Relaxed structures from a DFT study of the aqueous cleavage of the Ge-S bond of Ge(OH)3-SGeH3 (a cluster model of sulfur-passivated germanium) by F⁻; 3 further explicit waters

They can include metastable forms and fragments. Learned potentials proposed many of the starting structures.

The reactants' complex (1 F, 2 Ge, 12 H, 6 O and 1 S atoms, charge -1, singlet), relaxed in B3LYP-D4 in a continuum of water:
22
pbc="F F F"
O -0.489 1.727 -1.451
Ge 0.787 0.552 -1.023
O 1.643 1.078 0.449
O 0.091 -1.075 -0.761
S 2.149 0.494 -2.752
Ge 3.319 -1.405 -2.275
F -0.053 1.177 2.384
O -1.008 -1.106 1.749
O -1.928 2.165 0.812
O -3.451 -0.222 0.854
H -1.05 1.935 -0.652
H 1.012 1.133 1.232
H -0.285 -1.163 0.152
H 3.712 -1.375 -0.793
H 2.443 -2.62 -2.61
H 4.536 -1.304 -3.204
H -0.614 -0.248 2.099
H -0.812 -1.792 2.404
H -1.234 1.859 1.455
H -2.565 1.418 0.789
H -3.567 -0.562 -0.046
H -2.635 -0.666 1.189

The products' complex (1 F, 2 Ge, 12 H, 6 O and 1 S atoms, charge -1, singlet), relaxed in B3LYP-D4 in a continuum of water:
22
pbc="F F F"
O 1.728 -2.465 0.086
Ge 1.885 -0.827 -0.532
O 1.756 0.459 0.665
O 0.889 -0.627 -1.965
S -1.132 0.412 1.879
Ge -2.232 -0.568 0.229
F 3.568 -0.707 -1.062
O 0.436 -2.342 2.449
O -0.637 2.971 0
O 0.24 1.931 -2.371
H 1.253 -2.474 0.965
H 0.832 0.481 1.055
H 0.662 0.335 -2.129
H -3.711 -0.811 0.627
H -1.618 -1.942 -0.131
H -2.234 0.299 -1.053
H -0.088 -1.505 2.349
H -0.23 -3.039 2.553
H -1.488 3.425 -0.105
H -0.826 2.221 0.619
H -0.075 2.324 -1.517
H 1.023 2.448 -2.613

An intermediate (1 F, 2 Ge, 12 H, 6 O and 1 S atoms, charge -1, singlet), relaxed in B3LYP-D4 in a continuum of water:
22
pbc="F F F"
O -1.295 0.779 0.022
Ge 0.378 0.293 -0.507
O 1.619 -0.147 0.758
O -0.233 -1.481 -0.595
S 0.966 0.336 -2.676
Ge 1.995 2.329 -2.942
F 0.887 2.12 -0.24
O 0.402 -0.986 3.15
O -2.143 -2.864 0.711
O -2.246 -0.551 2.267
H -1.312 1.741 0.147
H 2.13 0.647 0.984
H 0.492 -2.089 -0.804
H 1.002 3.49 -2.786
H 3.19 2.459 -1.988
H 2.491 2.254 -4.401
H -0.545 -0.844 2.93
H 0.868 -0.717 2.327
H -1.456 -2.366 0.191
H -2.886 -2.98 0.101
H -1.945 0.007 1.512
H -2.36 -1.43 1.84

A reactant or product on its own (2 Ge, 6 H, 3 O and 1 S atoms, singlet), relaxed in B3LYP-D4 in a continuum of water:
12
pbc="F F F"
O -0.268 1.751 0.794
Ge 0.867 0.628 -0.005
O 1.536 -0.147 1.457
O 2.142 1.496 -0.912
S -0.013 -0.709 -1.515
Ge -1.829 -1.496 -0.367
H -0.791 2.261 0.155
H 2.178 -0.843 1.243
H 2.699 2.042 -0.332
H -1.344 -2.04 0.982
H -2.348 -2.597 -1.298
H -2.829 -0.345 -0.203
